Relaxed structures: amorphous SiO2/HfO2 with an oxide layer of 75% La and 25% Ta

Each slab has the added oxide between SiO2 below and HfO2 above. Learned potentials melted, quenched and relaxed it. DFT then relaxed only its middle, for up to 12 steps.

A slab (Hf24La6O110Si24Ta2), relaxed in r2SCAN:
166
Lattice="10.5 0 0 0 10.5 0 0 0 29" pbc="T T F"
O 6.755 5.609 5.033
O 3.919 6.022 5.023
O 9.316 6.219 5.04
O 10.026 8.776 5.039
O 8.464 3.611 5.207
O 1.366 6.71 5.206
O 8.96 0.891 5.422
Si 8.218 5.173 5.606
Si 10.4 7.28 5.607
O 2.693 2.35 5.72
Si 5.292 5.45 5.707
O 5.055 3.831 5.774
O 0.951 0.298 5.887
Si 9.948 10.167 5.89
Si 8.991 2.382 6.126
Si 2.692 6.386 6.057
O 4.995 1.237 6.414
Si 4.161 2.634 6.392
O 0.071 2.704 6.399
Si 1.38 1.749 6.485
O 3.12 7.67 6.951
O 5.299 9.043 7.026
O 5.401 6.365 7.073
O 2.547 5.173 7.151
O 8.339 5.241 7.225
O 10.437 7.407 7.238
O 9.418 9.768 7.388
Si 5.199 0.071 7.54
O 8.08 2.36 7.48
Si 4.609 7.704 7.608
O 3.86 3.095 7.914
O 1.715 1.569 8.049
O 6.625 0.3 8.248
Si 9.597 8.398 8.238
O 3.906 0.121 8.519
Si 3.162 4.442 8.478
O 8.208 7.57 8.507
Si 8.342 5.941 8.666
Si 7.36 1.647 8.766
Si 2.788 1.078 9.222
O 4.901 7.631 9.193
O 4.298 5.173 9.317
O 6.208 2.607 9.431
O 6.897 5.672 9.426
O 1.94 4.191 9.507
O 0.07 8.585 9.503
O 9.45 5.464 9.721
Si 5.433 6.212 9.815
O 8.243 1.19 10.079
O 3.707 2.041 10.191
O 1.88 0.367 10.33
O 1.748 6.659 10.432
Si 5.253 2.016 10.645
Si 0.734 7.874 10.779
Si 1.816 5.074 10.854
O 5.865 0.547 11.007
Si 7.457 0.18 11.25
O 8.012 9.206 11.219
Si 9.574 5.633 11.363
O 5.26 6.332 11.418
O 0.414 4.673 11.583
O 10.019 7.173 11.657
O 3.053 4.817 11.847
O 1.314 8.938 11.807
Si 1.644 0.076 11.926
O 5.358 2.955 11.949
O 8.436 5.101 12.301
O 0.234 0.712 12.39
La 9.234 2.628 12.37
Si 4.173 5.808 12.484
O 7.912 0.771 12.708
O 2.819 0.312 12.979
O 3.364 7.035 13.153
La 9.384 9.24 13.196
Si 5.493 3.353 13.502
O 5.047 4.961 13.58
O 7.036 3.305 13.964
O 9.986 3.09 14.292
O 7.899 8.023 14.448
O 0.833 8.311 14.462
O 4.571 2.61 14.604
O 1.174 5.542 14.558
Ta 2.173 7.094 14.646
La 7.486 5.68 14.684
La 3.496 0.408 15.16
O 5.827 10.343 15.355
Hf 0.312 4.066 15.713
O 3.241 8.464 15.754
O 3.377 5.848 15.899
La 7.117 1.884 16.001
O 2.056 3.147 15.978
O 9.471 5.837 15.979
O 6.049 6.956 16.007
Hf 6.994 8.867 16.017
O 8.521 10.262 16.325
Hf 3.88 3.846 16.402
O 5.936 4.024 16.64
O 9.15 3.197 16.802
Hf 4.282 7.341 16.974
O 4.127 1.771 17.226
O 0.889 0.454 17.485
Hf 9.716 6.559 17.747
O 8.214 7.99 17.741
O 5.629 8.791 17.703
O 0.643 4.796 17.939
O 0.44 8.204 18.035
Hf 9.666 9.928 17.956
O 6.435 1.241 18.171
O 3.674 4.669 18.283
Hf 9.456 3.498 18.708
O 8.553 5.361 18.736
O 3.282 7.455 18.657
O 9.415 1.344 18.811
Ta 4.446 1.252 19.032
La 6.223 4.622 18.963
O 3.031 10.394 19.231
Hf 1.323 1.131 19.257
Hf 6.691 8.466 19.326
O 2.876 2.486 19.394
Hf 2.054 4.57 19.452
O 8.262 9.758 19.53
Hf 1.816 8.276 19.57
Hf 7.542 1.151 19.83
O 7.875 3.121 19.815
O 0.578 3.089 19.924
O 5.935 6.707 19.887
O 5.401 2.633 20.01
O 1.093 6.408 19.99
O 0.519 9.914 19.992
O 5.699 10.198 20.003
O 4.085 1.222 21.609
O 9.335 1.228 21.606
O 4.089 4.723 21.609
O 9.338 4.729 21.608
O 4.09 8.228 21.612
O 9.342 8.221 21.609
O 1.36 1.222 21.802
O 6.609 1.224 21.805
O 1.363 4.723 21.804
O 6.613 4.724 21.803
O 1.368 8.222 21.803
O 6.616 8.221 21.805
Hf 0.246 2.973 22.09
Hf 5.495 2.974 22.093
Hf 0.248 6.474 22.093
Hf 5.499 6.473 22.093
Hf 0.248 9.971 22.089
Hf 5.496 9.972 22.094
Hf 2.831 1.221 23.191
Hf 8.08 1.223 23.191
Hf 2.831 4.72 23.193
Hf 8.083 4.723 23.192
Hf 2.834 8.222 23.194
Hf 8.085 8.222 23.193
O 1.682 2.97 23.619
O 4.122 2.972 23.561
O 6.932 2.975 23.62
O 9.373 2.975 23.559
O 1.684 6.473 23.623
O 4.126 6.47 23.562
O 6.936 6.472 23.622
O 9.376 6.473 23.565
O 1.683 9.971 23.618
O 4.126 9.974 23.567
O 6.934 9.971 23.619
O 9.375 9.975 23.557

A slab (Hf24La6O110Si24Ta2), relaxed in r2SCAN:
166
Lattice="10.5 0 0 0 10.5 0 0 0 30" pbc="T T F"
O 10.09 9.16 5.408
O 9.346 1.275 5.492
O 10.116 6.56 5.477
O 9.196 4.045 5.624
O 2.081 8.043 5.717
Si 0.441 7.893 5.989
O 7.469 5.895 6.158
Si 9.2 10.285 6.184
Si 9.087 5.543 6.269
O 4.703 9.292 6.308
O 7.614 9.796 6.28
Si 9.341 2.633 6.413
O 5.853 1.203 6.474
O 4.55 5.86 6.465
Si 3.198 8.731 6.79
Si 6.062 10.117 6.819
O 5.995 3.833 6.935
Si 6.083 5.442 6.931
O 0.166 2.857 7.315
Si 6.465 2.39 7.417
O 8.076 2.392 7.393
O 2.293 9.936 7.384
O 0.282 7.858 7.631
O 10.027 10.475 7.589
O 1.754 5.787 7.732
Si 3.392 6.002 7.666
O 9.614 5.577 7.846
O 3.493 7.612 7.942
Si 1.002 10.329 8.284
O 6.267 6.156 8.374
Si 0.398 6.431 8.441
O 6.15 9.936 8.436
O 3.85 4.76 8.636
O 1.461 1.271 8.865
O 6.029 2.026 8.935
Si 0.568 2.601 8.857
O 1.462 3.771 9.49
O 0.945 9.361 9.56
Si 6.343 0.427 9.703
O 9.73 2.329 9.716
Si 2.997 4.086 9.865
Si 6.277 5.912 9.932
O 5.987 4.361 10.122
O 0.378 6.509 10.061
O 3.847 2.752 10.187
O 7.847 0.53 10.281
Si 5.427 2.929 10.5
O 5.081 0.21 10.635
O 7.714 6.198 10.598
O 5.207 6.894 10.628
Si 9.178 1.347 10.891
O 3.069 5.068 11.102
Si 1.074 9.769 11.119
O 10.373 0.348 11.368
O 2.598 10.176 11.434
Si 0.358 6.873 11.678
O 5.98 2.435 11.843
O 0.738 8.409 11.914
Si 4.141 10.321 11.972
O 8.769 2.288 12.087
Si 7.896 6.12 12.209
Si 5.128 7.346 12.184
O 4.866 8.9 12.344
O 9.406 6.672 12.41
O 1.313 5.972 12.627
Si 2.864 5.384 12.7
O 7.806 4.652 12.822
O 6.631 7.001 12.839
O 3.962 6.573 12.953
O 4.18 0.768 13.21
Si 8.469 3.227 13.367
O 3.146 4.193 13.679
La 4.962 2.628 14.218
O 9.771 3.537 14.254
O 7.479 2.508 14.415
O 8.752 7.873 15.038
La 10.11 6.053 15.187
O 3.96 8.66 15.245
O 1.921 6.391 15.457
La 6.242 8.053 15.507
O 1.177 9.346 15.503
O 5.405 4.924 15.738
O 9.681 0.749 15.784
O 3.396 2.452 15.896
O 8.353 4.81 16.049
Hf 8.899 2.555 16.107
Ta 2.48 8.115 16.145
Hf 9.304 9.324 16.325
O 7.33 9.637 16.344
La 1.615 1.032 16.484
La 2.981 4.562 16.649
O 0.199 3.214 16.791
O 7.038 2.834 17.04
Ta 6.737 4.838 16.988
O 0.039 7.692 17.1
O 3.661 6.903 17.404
O 6.915 6.718 17.502
O 2.581 9.212 17.868
O 8.965 1.766 18.416
O 1.929 2.172 18.521
O 8.805 9.278 18.511
O 5.754 4.285 18.624
O 1.644 4.766 18.634
O 0.469 10.372 18.561
O 8.719 4.246 18.808
Hf 0.199 3.175 18.882
O 5.622 8.906 18.872
Hf 0.319 8.362 18.971
Hf 7.116 2.531 19.115
Hf 3.752 8.051 19.059
Hf 7.433 7.925 19.164
O 5.329 1.473 19.32
O 9.357 7.033 19.645
O 1.838 7.345 19.801
Hf 9.331 0.311 20.056
La 2.136 0.677 20.2
O 4.083 6.415 20.189
O 6.971 6.347 20.345
Hf 8.797 5.325 20.441
Hf 2.158 5.426 20.4
Hf 5.743 10.385 20.385
O 7.502 1.071 20.463
O 0.088 1.808 20.483
Hf 5.419 4.995 20.466
O 0.233 4.463 20.748
O 3.855 9.456 20.743
O 0.148 9.374 20.849
O 7.179 3.824 20.87
O 3.648 4 20.885
O 7.306 9.083 20.853
O 1.981 5.212 22.526
O 5.497 5.209 22.527
O 8.986 5.215 22.529
O 1.986 10.464 22.528
O 5.498 10.459 22.533
O 8.998 10.464 22.53
O 1.987 2.688 22.719
O 5.49 2.683 22.717
O 8.987 2.688 22.721
O 1.992 7.939 22.715
O 5.495 7.936 22.72
O 8.993 7.937 22.726
Hf 0.236 3.807 23.009
Hf 3.738 3.802 23.007
Hf 7.238 3.806 23.011
Hf 0.243 9.059 23.012
Hf 3.743 9.055 23.012
Hf 7.245 9.055 23.015
Hf 1.987 1.222 24.111
Hf 5.491 1.221 24.112
Hf 8.99 1.221 24.112
Hf 1.989 6.472 24.106
Hf 5.492 6.469 24.109
Hf 8.992 6.469 24.113
O 0.237 2.373 24.539
O 3.739 2.371 24.537
O 7.236 2.372 24.541
O 0.236 5.18 24.481
O 3.739 5.179 24.471
O 7.24 5.179 24.485
O 0.245 7.622 24.539
O 3.74 7.619 24.537
O 7.24 7.621 24.542
O 0.243 10.431 24.486
O 3.74 10.43 24.479
O 7.246 10.431 24.483

A slab (Hf24La6O110Si24Ta2), relaxed in r2SCAN:
166
Lattice="10.5 0 0 0 10.5 0 0 0 29" pbc="T T F"
O 8.869 8.301 5.061
O 10.175 5.834 5.183
O 0.759 0.532 5.319
O 6.502 7.397 5.309
O 6.655 10.052 5.311
O 6.299 2.237 5.448
O 0.396 3.266 5.364
O 8.28 4 5.463
O 0.887 8.255 5.623
Si 10.03 7.358 5.749
Si 7.415 8.677 5.706
Si 9.808 4.388 5.857
O 5.803 4.938 5.861
Si 6.811 3.659 6.054
Si 0.844 1.93 6.169
Si 6.358 0.833 6.293
Si 0.954 9.727 6.304
Si 6.037 6.415 6.504
O 2.39 1.992 6.732
O 4.859 0.7 7.009
O 2.43 9.941 6.973
O 4.779 7.23 7.146
O 7.738 0.859 7.191
O 9.678 7.114 7.312
O 7.6 8.695 7.348
O 10.159 9.803 7.327
Si 3.263 0.778 7.443
O 10.222 1.77 7.369
O 9.866 4.404 7.472
O 6.827 3.411 7.651
O 7.197 6.24 7.662
Si 9.21 0.554 7.838
Si 8.287 7.394 8.081
O 2.878 5.903 8.213
O 4.265 3.652 8.47
Si 3.914 7.117 8.489
O 1.512 3.703 8.723
Si 10.491 4.26 8.928
Si 5.861 3.469 8.968
Si 2.913 4.457 8.982
O 3.105 8.395 9.024
O 3.163 0.924 9.068
O 8.996 0.404 9.383
O 8.625 7.572 9.617
O 0.03 5.685 9.669
O 4.928 6.783 9.71
O 6.096 2.122 9.855
O 9.548 3.316 9.859
O 6.288 4.641 9.991
O 0.678 8.111 9.975
Si 10.005 7.056 10.343
Si 2.197 8.342 10.363
O 2.891 4.715 10.586
Si 3.336 0.613 10.652
Si 5.796 5.951 10.807
Si 8.978 0.229 10.945
O 4.871 0.17 10.958
O 2.362 9.814 11.052
Si 6.063 1.241 11.22
O 7.42 0.342 11.433
O 2.685 7.24 11.444
Si 9.627 3.049 11.458
O 6.892 6.783 11.541
O 9.903 1.419 11.591
O 9.602 9.456 11.596
O 2.872 1.675 11.758
Si 3.151 5.735 11.826
O 9.657 6.826 11.878
O 4.76 5.513 12.019
O 8.208 3.202 12.249
O 0.343 3.714 12.199
O 5.867 2.055 12.616
La 7.847 8.36 12.74
La 1.056 0.345 13.039
O 2.552 5.253 13.232
La 3.8 3.171 13.551
La 10.324 5.431 13.62
O 5.742 9.274 13.771
Ta 7.382 2.775 14.002
O 9.928 9.846 14.221
O 0.992 7.473 14.427
O 2.079 1.887 14.488
O 5.916 3.616 14.727
O 8.467 4.075 14.749
O 8.602 7.117 14.758
O 7.899 1.307 15.172
O 5.176 6.836 15.312
Hf 10.043 8.337 15.44
Ta 5.373 8.66 15.437
O 0.873 4.764 15.554
La 2.493 6.476 15.811
Hf 1.423 2.974 16.053
O 3.394 3.908 16.102
La 7.141 5.56 16.171
O 10.205 1.97 16.253
Si 8.959 1.004 16.41
O 6.908 8.949 16.439
O 3.799 9.12 16.397
O 9.456 9.962 16.767
O 0.768 8.045 17.056
O 8.577 5.977 17.792
O 8.183 1.175 17.869
O 1.99 2.673 17.928
O 5.188 5.407 17.99
O 2.119 5.526 17.981
O 5.34 0.442 18.147
Hf 3.54 4.159 18.125
Hf 7.108 9.72 18.328
O 1.856 10.432 18.305
Hf 0.097 9.326 18.482
Hf 3.75 9.576 18.469
O 5.667 8.417 18.87
O 8.605 8.579 18.948
O 3.267 7.821 19.269
Hf 1.684 1.574 19.605
O 3.809 2.754 19.573
Hf 5.222 6.591 19.629
Hf 8.947 6.617 19.586
O 0.005 2.688 19.676
Hf 1.76 6.468 19.711
O 0.333 7.862 19.742
Hf 5.443 1.657 19.79
Hf 8.751 1.861 19.794
O 7.025 2.855 19.759
O 10.46 0.223 20.055
O 3.632 0.21 20.177
O 7.133 0.235 20.159
O 0.028 5.427 20.18
O 3.573 5.39 20.171
O 7.064 5.937 20.152
O 1.808 1.394 21.809
O 5.312 1.389 21.808
O 8.816 1.393 21.812
O 1.812 6.644 21.821
O 5.314 6.639 21.817
O 8.819 6.642 21.816
O 1.815 4.117 22.016
O 5.312 4.113 22.006
O 8.817 4.116 22.011
O 1.816 9.364 22.008
O 5.317 9.362 22.003
O 8.82 9.364 22.006
Hf 0.066 5.233 22.305
Hf 3.565 5.231 22.304
Hf 7.064 5.23 22.297
Hf 0.067 10.483 22.294
Hf 3.567 10.479 22.288
Hf 7.068 10.48 22.291
Hf 1.814 2.641 23.398
Hf 5.312 2.642 23.394
Hf 8.814 2.644 23.398
Hf 1.817 7.898 23.403
Hf 5.318 7.896 23.398
Hf 8.819 7.896 23.399
O 3.562 1.348 23.759
O 7.064 1.349 23.764
O 0.064 1.351 23.769
O 0.064 3.793 23.831
O 3.566 3.79 23.831
O 7.061 3.79 23.821
O 0.066 6.603 23.779
O 3.567 6.603 23.775
O 7.069 6.6 23.769
O 0.068 9.047 23.826
O 3.57 9.045 23.822
O 7.068 9.042 23.82

A slab (Hf24La6O110Si24Ta2), relaxed in r2SCAN:
166
Lattice="10.5 0 0 0 10.5 0 0 0 29" pbc="T T F"
O 4.819 0.511 5.005
O 2.461 5.691 5.168
O 5.513 8.206 5.157
O 10.147 10.12 5.245
O 2.208 0.648 5.333
O 5.112 5.533 5.345
O 7.657 6.452 5.31
O 1.726 8.403 5.272
O 7.354 10.024 5.273
O 3.628 3.132 5.359
O 10.402 6.494 5.539
Si 5.764 9.775 5.6
Si 3.611 1.467 5.681
Si 6.106 6.777 5.749
Si 3.704 4.766 5.771
Si 1.471 6.856 5.806
Si 1.202 9.896 5.751
Si 8.765 9.824 6.089
Si 8.962 6.721 6.281
O 8.879 8.307 6.686
O 5.441 9.821 7.207
O 8.666 0.412 7.279
O 3.866 1.414 7.282
O 8.414 3.063 7.427
O 3.632 4.993 7.392
O 1.766 6.825 7.415
O 6.324 6.992 7.354
O 1.096 9.805 7.356
O 8.94 5.704 7.56
Si 5.03 0.634 8.099
O 6.371 1.542 8.149
Si 7.987 1.631 8.076
Si 3.048 6.274 8.237
Si 8.961 4.293 8.357
O 4.09 7.516 8.435
O 0.647 1.342 8.701
O 0.04 3.918 8.717
Si 5.792 7.262 8.838
Si 0.616 10.225 8.822
O 9.678 9.557 9.275
O 6.991 8.314 9.41
O 4.399 0.246 9.532
O 8.794 1.851 9.505
Si 10.346 2.459 9.506
O 2.428 5.612 9.557
O 8.099 4.554 9.687
O 5.884 5.96 9.86
O 1.813 9.92 9.864
Si 8.391 8.909 10.103
Si 3.116 0.14 10.552
Si 6.897 4.941 10.679
O 9.162 7.763 10.941
O 0.359 2.631 11.007
O 2.774 1.659 11.077
Si 2.161 5.741 11.119
O 7.83 10.051 11.11
O 6.264 3.511 11.208
O 0.628 6.142 11.565
O 3.134 6.87 11.678
Si 1.777 2.713 11.797
O 2.331 4.253 11.78
O 3.421 9.729 11.815
O 7.485 5.679 11.998
Si 10.297 7.464 12.054
O 8.248 1.92 12.394
Si 7.665 0.371 12.485
Si 6.709 2.599 12.506
O 0.796 8.624 12.548
O 6.098 0.999 12.657
Ta 2.945 8.259 13.084
O 1.408 2.402 13.331
Si 8.32 5.697 13.397
O 9.415 6.974 13.362
O 4.73 8.239 13.624
O 6.534 3.411 13.847
O 9.212 4.427 13.76
O 8.275 10.083 13.751
La 0.668 0.294 14.063
O 2.493 6.792 14.256
O 3.629 4.113 14.439
La 1.149 4.82 14.424
O 2.56 9.639 14.423
O 7.361 6.185 14.609
La 4.878 6.229 14.911
La 4.833 10.324 15.011
La 8.199 8.324 15.43
O 3.449 1.587 15.601
La 8.028 3.2 15.569
O 0.062 1.149 16.035
Ta 3.743 3.328 16.113
O 5.874 8.225 16.066
O 6.43 1.226 16.169
O 5.522 4.343 16.243
O 10.179 4.376 16.344
O 10.169 8.256 16.447
O 2.368 4.65 16.504
Hf 0.893 1.079 17.804
O 2.213 2.69 17.823
O 4.546 6.403 17.802
O 2.075 9.842 17.813
O 4.779 10.014 17.814
O 7.356 3.128 17.944
Hf 0.821 4.414 17.94
O 7.148 6.406 17.927
O 7.341 9.682 17.896
O 4.763 2.818 17.962
Hf 6.082 1.113 18.101
O 1.502 6.454 18.136
Hf 5.787 8.152 18.096
Hf 0.676 8.337 18.125
Hf 5.811 4.735 18.235
O 10.232 2.553 18.612
O 10.161 10.251 18.691
O 9.615 4.913 19.166
O 9.601 7.916 19.348
Hf 3.133 6.403 19.417
Hf 3.359 2.79 19.541
Hf 8.577 3.103 19.497
Hf 8.352 6.391 19.533
Hf 8.472 9.718 19.507
Hf 3.353 9.943 19.456
O 4.369 8.148 19.587
O 4.39 4.67 19.662
O 4.589 1.111 19.762
O 7.528 1.151 19.763
O 1.982 1.117 19.911
O 1.907 4.528 19.892
O 7.137 4.661 19.988
O 7.089 8.13 19.966
O 1.907 8.22 19.959
O 3.078 2.883 21.594
O 8.331 2.883 21.612
O 3.074 6.381 21.593
O 8.326 6.387 21.611
O 3.079 9.896 21.595
O 8.335 9.893 21.612
O 0.548 2.883 21.799
O 5.805 2.885 21.804
O 0.546 6.382 21.795
O 5.8 6.387 21.798
O 0.551 9.885 21.8
O 5.806 9.888 21.803
Hf 1.666 1.135 22.081
Hf 6.92 1.136 22.098
Hf 1.662 4.633 22.078
Hf 6.916 4.636 22.094
Hf 1.66 8.134 22.076
Hf 6.915 8.136 22.095
Hf 4.325 2.884 23.185
Hf 9.582 2.881 23.195
Hf 4.324 6.384 23.182
Hf 9.58 6.381 23.194
Hf 4.328 9.888 23.183
Hf 9.585 9.883 23.195
O 3.031 8.137 23.546
O 0.232 1.132 23.615
O 3.034 1.14 23.556
O 5.475 1.135 23.617
O 8.289 1.135 23.574
O 0.227 4.632 23.613
O 3.031 4.636 23.551
O 5.471 4.638 23.612
O 8.284 4.634 23.568
O 0.228 8.129 23.61
O 5.47 8.135 23.614
O 8.285 8.136 23.568

A slab (Hf24La6O110Si24Ta2), relaxed in r2SCAN:
166
Lattice="10.5 0 0 0 10.5 0 0 0 29" pbc="T T F"
O 3.032 5.545 5.189
O 1.016 7.548 5.224
O 3.666 2.724 5.266
O 10.329 9.98 5.415
O 8.821 7.913 5.491
O 6.169 8.656 5.614
O 4.324 0.111 5.651
O 1.853 0.997 5.797
O 9.912 2.078 5.911
O 6.963 6.157 5.854
Si 2.386 6.914 5.871
O 3.54 8.05 5.852
Si 10.304 8.427 5.893
Si 3.625 4.202 5.956
Si 3.38 1.358 6.118
Si 0.332 0.782 6.233
Si 7.364 7.682 6.158
Si 4.714 9.126 6.196
O 7.902 3.769 6.343
O 5.187 4.408 6.323
O 10.488 4.592 6.635
Si 6.7 4.818 6.7
Si 9.413 3.357 6.778
O 2.556 3.998 7.179
O 1.871 6.428 7.355
O 10.494 8.426 7.523
Si 1.29 4.928 7.591
O 3.558 1.579 7.725
O 0.295 0.471 7.837
O 7.48 7.823 7.757
O 4.841 9.188 7.797
O 9.469 2.91 8.339
O 6.757 5.049 8.312
Si 10.331 9.633 8.612
O 8.998 5.601 8.814
O 4.723 3.605 8.939
Si 7.681 6.615 8.999
Si 4.2 2.103 9.112
O 0.893 4.545 9.098
Si 5.084 9.935 9.229
O 8.848 10.021 9.152
O 5.423 1.016 9.253
Si 9.768 4.267 9.312
Si 5.671 4.723 9.794
O 0.72 9.15 9.914
O 6.357 9.186 9.925
O 6.334 6.353 10.007
O 8.436 7.642 10.083
Si 7.946 9.163 10.183
O 3.905 9.568 10.239
O 3.169 2.029 10.373
O 6.818 3.771 10.504
O 4.4 5.167 10.841
O 9.737 4.242 10.929
O 0.377 6.559 10.938
Si 0.867 8.064 11.174
La 4.689 7.51 11.374
O 2.379 8.088 11.661
O 8.099 9.683 11.701
La 2.382 0.196 11.798
La 2.534 3.907 11.768
O 8.531 2.205 11.89
Si 7.147 3.033 11.89
Si 10.203 5.457 11.935
O 0.749 2.016 12.243
O 5.945 2.051 12.307
O -0.001 8.782 12.355
O 8.927 6.073 12.667
Si 9.782 1.999 12.93
Si 9.167 9.488 12.895
O 0.775 4.936 13.004
O 7.162 4.133 13.069
O 6.49 6.682 13.151
O 4.172 0.651 13.359
O 5.005 8.706 13.39
O 9.516 0.446 13.477
O 3.827 3.256 13.545
Si 7.638 5.583 13.509
Si 4.943 2.062 13.595
O 8.4 8.688 14.076
O 1.91 10.259 14.128
O 9.489 2.781 14.323
Ta 6.548 8.266 14.387
Hf 3.771 9.694 14.839
O 2.856 7.89 14.885
O 5.683 2.223 15.022
O 8.002 5.583 15.072
O 6.138 9.841 15.419
O 1.448 2.737 15.488
Hf 1.184 0.794 15.693
La 7.873 1.205 15.671
La 0.118 4.556 15.667
O 6.113 7.33 15.903
O 2.438 5.49 15.955
O 3.247 0.783 16.065
O 10 10.288 16.056
La 3.672 3.406 16.21
Ta 2.56 7.298 16.651
O 4.093 8.756 16.886
Hf 7.296 5.951 17
O 1.597 9.057 17.065
O 8.471 7.549 17.195
O 5.457 4.815 17.327
O 8.787 4.711 17.428
Hf 9.974 8.83 17.47
O 7.989 10.027 17.459
O 8.567 2.094 17.606
O 0.756 6.787 17.57
Hf 6.234 9.002 17.601
O 5.232 0.29 17.742
O 1.327 0.973 17.848
O 1.499 3.846 17.992
Hf 3.106 10.329 17.956
O 3.29 6.654 18.363
O 6.137 7.193 18.512
O 3.503 1.889 18.904
Hf 8.573 3.607 19.074
Hf 1.542 5.551 19.092
Hf 5.038 5.646 19.136
Hf 8.521 0.597 19.151
Hf 1.446 2.308 19.287
O 9.957 9.609 19.3
Hf 5.344 1.206 19.479
O 7.064 2.119 19.567
O 9.99 2.053 19.644
O 6.842 4.68 19.631
O 6.711 9.961 19.645
O 3.28 4.578 19.744
O 10.321 4.635 19.74
O 3.493 9.794 19.748
O 1.546 0.6 21.33
O 5.053 0.602 21.325
O 8.556 0.596 21.334
O 1.542 5.848 21.33
O 5.051 5.847 21.326
O 8.547 5.846 21.33
O 1.546 3.323 21.518
O 5.049 3.326 21.519
O 8.547 3.319 21.519
O 1.55 8.575 21.521
O 5.054 8.577 21.51
O 8.556 8.572 21.521
Hf 3.297 4.443 21.812
Hf 6.8 4.443 21.813
Hf 10.295 4.442 21.812
Hf 3.303 9.694 21.808
Hf 6.807 9.695 21.808
Hf 10.303 9.695 21.819
Hf 1.548 1.858 22.911
Hf 5.05 1.86 22.908
Hf 8.549 1.858 22.914
Hf 1.547 7.109 22.91
Hf 5.05 7.112 22.903
Hf 8.549 7.107 22.912
O 3.305 0.571 23.275
O 6.801 0.571 23.277
O 10.303 0.57 23.291
O 3.298 3.011 23.339
O 6.798 3.012 23.343
O 10.297 3.01 23.339
O 3.298 5.823 23.276
O 6.8 5.821 23.282
O 10.297 5.818 23.282
O 3.304 8.262 23.333
O 6.798 8.262 23.333
O 10.3 8.26 23.346
